Relaxed surfaces of Ag2AlBSe4 (I-4)

Miller indices refer to the conventional cell with roughly a = 5.9 Å, c = 10.3 Å. A slab's termination, or an adsorbate's site, needn't be the most stable one. Unless it was free, the lattice is the bulk crystal's, which may come from another functional.

A (001) slab with AgAlSe8 beyond the crystal's formula (3 Ag, 2 Al, 1 B and 12 Se atoms), relaxed in r2SCAN+rVV10:
18
Lattice="5.8501 0 0 0 5.8501 0 0 0 26.7957" pbc="T T F"
Se 1.13 2.863 7.738
Se 4.72 2.987 7.738
Se 4.057 1.45 9.453
Se 1.793 4.4 9.453
Ag 0 0 10.669
Al 2.925 2.925 10.947
Se 1.732 1.269 12.243
Se 4.119 4.581 12.243
B 2.925 0 13.398
Ag 0 2.925 13.398
Se 4.194 1.194 14.552
Se 1.656 4.657 14.552
Al 0 0 15.849
Ag 2.925 2.925 16.126
Se 1.475 1.132 17.343
Se 4.375 4.718 17.343
Se 5.788 1.795 19.058
Se 0.062 4.055 19.058

A (001) slab with AgBSe4 beyond the crystal's formula (5 Ag, 2 Al, 3 B and 12 Se atoms), relaxed in r2SCAN+rVV10:
22
Lattice="5.8501 0 0 0 5.8501 0 0 0 29.5138" pbc="T T F"
Se 2.299 1.02 8.209
Se 3.551 4.831 8.209
Ag 0 0 8.474
B 2.925 0 9.917
Se 4.318 1.163 10.827
Se 1.532 4.687 10.827
Ag 2.925 2.925 12.189
Al 0 0 12.272
Se 1.142 1.631 13.599
Se 4.708 4.219 13.599
Ag 2.925 0 14.757
B 0 2.925 14.757
Se 4.556 1.783 15.915
Se 1.294 4.067 15.915
Al 2.925 2.925 17.241
Ag 0 0 17.325
Se 1.762 1.393 18.687
Se 4.088 4.457 18.687
B 2.925 0 19.597
Ag 2.925 2.925 21.04
Se 3.945 0.626 21.305
Se 1.905 5.224 21.305

A (001) slab with AgAlSe4 beyond the crystal's formula (5 Ag, 3 Al, 2 B and 12 Se atoms), relaxed in r2SCAN+rVV10:
22
Lattice="5.8501 0 0 0 5.8501 0 0 0 27.194" pbc="T T F"
Se 3.88 0.763 7.241
Se 1.97 5.087 7.241
Ag 2.925 2.925 8.458
Al 0 0 8.594
Se 1.122 1.653 9.91
Se 4.728 4.198 9.91
Ag 2.925 0 11.075
B 0 2.925 11.076
Se 4.546 1.797 12.236
Se 1.304 4.053 12.236
Ag 0 0 13.597
Al 2.925 2.925 13.597
Se 1.797 1.304 14.958
Se 4.053 4.546 14.958
B 2.925 0 16.118
Ag 0 2.925 16.119
Se 4.198 1.122 17.284
Se 1.653 4.728 17.284
Al 0 0 18.6
Ag 2.925 2.925 18.736
Se 0.763 1.97 19.953
Se 5.087 3.88 19.953

A (001) slab with Ag3AlSe4 beyond the crystal's formula (7 Ag, 3 Al, 2 B and 12 Se atoms), relaxed in r2SCAN+rVV10:
24
Lattice="5.8501 0 0 0 5.8501 0 0 0 29.5138" pbc="T T F"
Se 4.272 0.961 8.292
Se 1.578 4.889 8.292
Ag 0 2.925 8.352
Ag 2.925 2.925 9.31
Al 0 0 9.745
Se 1.194 1.65 11.098
Se 4.656 4.2 11.098
B 0 2.925 12.212
Ag 2.925 0 12.28
Se 4.565 1.795 13.403
Se 1.286 4.055 13.403
Ag 0 0 14.757
Al 2.925 2.925 14.757
Se 1.795 1.286 16.11
Se 4.055 4.565 16.11
Ag 0 2.925 17.234
B 2.925 0 17.302
Se 4.2 1.194 18.416
Se 1.65 4.656 18.416
Al 0 0 19.769
Ag 2.925 2.925 20.204
Ag 2.925 0 21.162
Se 0.961 1.578 21.222
Se 4.889 4.272 21.222

A (001) slab with Ag3BSe4 beyond the crystal's formula (7 Ag, 2 Al, 3 B and 12 Se atoms), relaxed in r2SCAN+rVV10:
24
Lattice="5.8501 0 0 0 5.8501 0 0 0 29.5138" pbc="T T F"
Ag 0 0 8.209
Se 2.045 1.362 8.452
Se 3.806 4.488 8.452
Ag 0 2.925 9.381
B 2.925 0 9.704
Se 4.243 1.151 10.879
Se 1.607 4.699 10.879
Al 0 0 12.23
Ag 2.925 2.925 12.232
Se 1.13 1.622 13.602
Se 4.72 4.228 13.602
Ag 2.925 0 14.757
B 0 2.925 14.757
Se 4.547 1.795 15.912
Se 1.303 4.055 15.912
Ag 0 0 17.282
Al 2.925 2.925 17.284
Se 1.774 1.318 18.635
Se 4.076 4.532 18.635
B 2.925 0 19.81
Ag 0 2.925 20.133
Se 4.287 0.881 21.062
Se 1.563 4.97 21.062
Ag 2.925 2.925 21.304

A (001) slab with Ag5BSe8 beyond the crystal's formula (7 Ag, 1 Al, 2 B and 12 Se atoms), relaxed in r2SCAN+rVV10:
22
Lattice="5.8501 0 0 0 5.8501 0 0 0 29.5138" pbc="T T F"
Se 2.163 1.807 7.728
Se 2.553 5.611 8.864
Ag 0.954 3.587 9.346
Ag 3.78 2.78 9.383
Se 0.548 1.662 10.919
Se 4.859 4.318 11.02
Ag 2.921 0.496 11.413
B 5.622 2.908 12.337
Se 1.166 4.072 13.331
Se 4.261 1.72 13.381
Ag 5.62 5.761 14.748
Al 2.669 2.916 14.756
Se 1.531 1.301 16.147
Se 3.884 4.404 16.155
B 2.728 5.785 17.172
Ag 0.33 2.628 18.121
Se 4.147 0.691 18.488
Se 1.493 5.005 18.597
Ag 2.616 1.77 20.134
Ag 3.42 4.597 20.167
Se 5.441 2.996 20.659
Se 1.644 3.387 21.787

A (110) slab (6 Ag, 3 Al, 3 B and 12 Se atoms), relaxed in r2SCAN+rVV10 with the first 8 atoms held:
24
Lattice="6.5186 0 0 -1.2685 6.394 0 0 0 25.2242" pbc="T T F"
Se 0.344 2.561 11.337
Ag 0 0 11.69
Al 2.625 3.197 11.69
Se 2.805 5.558 12.044
Se 3.451 2.061 13.629
B 3.259 0 13.758
Ag -0.634 3.197 13.758
Se 0.006 5.805 13.888
Se 2.908 5.883 6.869
Se 0.088 2.416 7.865
Ag 2.437 3.644 7.975
Al 5.964 0.135 8.122
Ag 2.242 6.244 9.427
Se -0.352 5.28 9.5
B -0.628 3.216 9.613
Se 3.92 2.563 9.783
Se 3.009 5.7 15.415
Al 0.006 0.071 15.832
Ag 2.93 3.098 16.062
Se 0.275 2.459 16.162
Ag 3.003 0.411 17.419
B 5.505 3.377 17.389
Se -0.597 5.33 17.824
Se 4.029 2.636 18.378
